Relaxed surfaces of ThNiSn (F-43m)

Miller indices refer to the conventional cell with roughly a = 6.5 Å. A slab's termination, or an adsorbate's site, needn't be the most stable one. Unless it was free, the lattice is the bulk crystal's, which may come from another functional.

A (100) slab with SnTh beyond the crystal's formula (4 Ni, 5 Sn and 5 Th atoms), relaxed in r2SCAN+rVV10:
14
Lattice="4.6217 0 0 0 4.6217 0 0 0 28.6921" pbc="T T F"
Sn 0 0 7.82
Th 2.311 2.311 7.863
Ni 2.311 0 9.468
Th 0 0 11.084
Sn 2.311 2.311 11.081
Ni 0 2.311 12.699
Sn 0 0 14.346
Th 2.311 2.311 14.346
Ni 2.311 0 15.993
Th 0 0 17.608
Sn 2.311 2.311 17.612
Ni 0 2.311 19.225
Th 2.311 2.311 20.829
Sn 0 0 20.872

A (100) slab (8 Ni, 8 Sn and 8 Th atoms), relaxed in r2SCAN+rVV10:
24
Lattice="6.5361 0 0 0 6.5361 0 0 0 28.6921" pbc="T T F"
Ni 1.634 4.902 8.487
Sn 3.291 0.023 9.451
Th 6.507 0.029 9.474
Th 3.297 3.239 9.474
Sn 6.513 3.245 9.451
Ni 1.634 1.634 11.108
Ni 4.902 4.902 11.108
Sn 6.53 0.006 12.704
Th 0.006 3.275 12.723
Sn 3.274 3.262 12.704
Th 3.262 6.53 12.723
Ni 4.902 1.634 14.346
Ni 1.634 4.902 14.346
Sn 3.274 0.006 15.988
Th 3.262 3.275 15.969
Sn 6.53 3.262 15.988
Th 0.006 6.53 15.969
Ni 1.634 1.634 17.584
Ni 4.902 4.902 17.584
Th 3.297 0.029 19.218
Sn 6.513 0.023 19.241
Sn 3.291 3.245 19.241
Th 6.507 3.239 19.218
Ni 1.634 4.902 20.205

A (100) slab with Sn4Th4 beyond the crystal's formula (6 Ni, 10 Sn and 10 Th atoms), relaxed in r2SCAN+rVV10:
26
Lattice="6.5361 0 0 0 6.5361 0 0 0 28.6921" pbc="T T F"
Sn 3.211 3.325 7.809
Sn 0.057 6.479 7.809
Th 3.286 0.018 7.977
Th 6.519 3.25 7.977
Ni 1.634 4.902 9.526
Th 6.439 0.096 11.045
Th 3.365 3.172 11.045
Sn 0.09 3.356 11.137
Sn 3.178 6.448 11.137
Ni 1.634 1.634 12.714
Ni 4.902 4.902 12.704
Sn 0 0.013 14.346
Th 0 3.279 14.346
Sn 3.268 3.255 14.346
Th 3.268 6.525 14.346
Ni 4.902 1.634 15.979
Ni 1.634 4.902 15.988
Th 0.097 0.096 17.648
Th 3.171 3.172 17.648
Sn 6.446 3.356 17.556
Sn 3.358 6.448 17.556
Ni 4.902 4.902 19.166
Th 3.25 0.018 20.716
Th 0.018 3.25 20.716
Sn 3.325 3.325 20.883
Sn 6.479 6.479 20.883

A (100) slab with Sn6Th2 beyond the crystal's formula (6 Ni, 12 Sn and 8 Th atoms), relaxed in r2SCAN+rVV10:
26
Lattice="6.5361 0 0 0 6.5361 0 0 0 31.9602" pbc="T T F"
Sn 3.978 5.681 8.614
Sn 4.784 1.89 8.998
Th 0.085 0.017 11.038
Sn 6.506 3.387 11.069
Th 3.151 3.656 11.08
Sn 3.345 0.332 11.222
Ni 1.616 1.837 12.691
Ni 4.902 5.12 12.759
Sn 0.013 0.188 14.302
Sn 3.251 3.465 14.336
Th 6.522 3.456 14.347
Th 3.27 0.194 14.406
Ni 4.902 1.836 15.98
Ni 1.632 5.078 15.98
Th 6.533 0.194 17.554
Sn 0.015 3.465 17.622
Th 3.279 3.456 17.61
Sn 3.253 0.188 17.66
Ni 4.898 5.12 19.202
Ni 1.651 1.833 19.27
Sn 6.456 0.333 20.735
Th 3.182 0.015 20.927
Sn 3.291 3.385 20.886
Th 0.109 3.654 20.88
Sn 5.027 1.889 22.969
Sn 5.855 5.689 23.347

A (100) slab with Sn6Th2 beyond the crystal's formula (6 Ni, 12 Sn and 8 Th atoms), relaxed in r2SCAN+rVV10:
26
Lattice="6.5361 0 0 0 6.5361 0 0 0 31.9602" pbc="T T F"
Sn 4.155 5.631 8.654
Sn 4.775 1.881 9.005
Th 0.084 0.023 11.059
Sn 6.5 3.391 11.054
Th 3.153 3.657 11.078
Sn 3.342 0.328 11.211
Ni 1.617 1.849 12.691
Ni 4.898 5.123 12.773
Sn 0.013 0.19 14.314
Sn 3.252 3.476 14.34
Th 6.523 3.458 14.341
Th 3.271 0.206 14.399
Ni 4.902 1.845 15.98
Ni 1.634 5.084 15.98
Sn 3.255 0.19 17.646
Th 6.533 0.206 17.561
Sn 0.016 3.477 17.62
Th 3.281 3.458 17.619
Ni 4.906 5.122 19.187
Ni 1.651 1.849 19.27
Sn 6.462 0.329 20.749
Th 3.184 0.023 20.901
Sn 3.304 3.391 20.906
Th 0.115 3.658 20.882
Sn 5.03 1.881 22.955
Sn 5.65 5.633 23.307
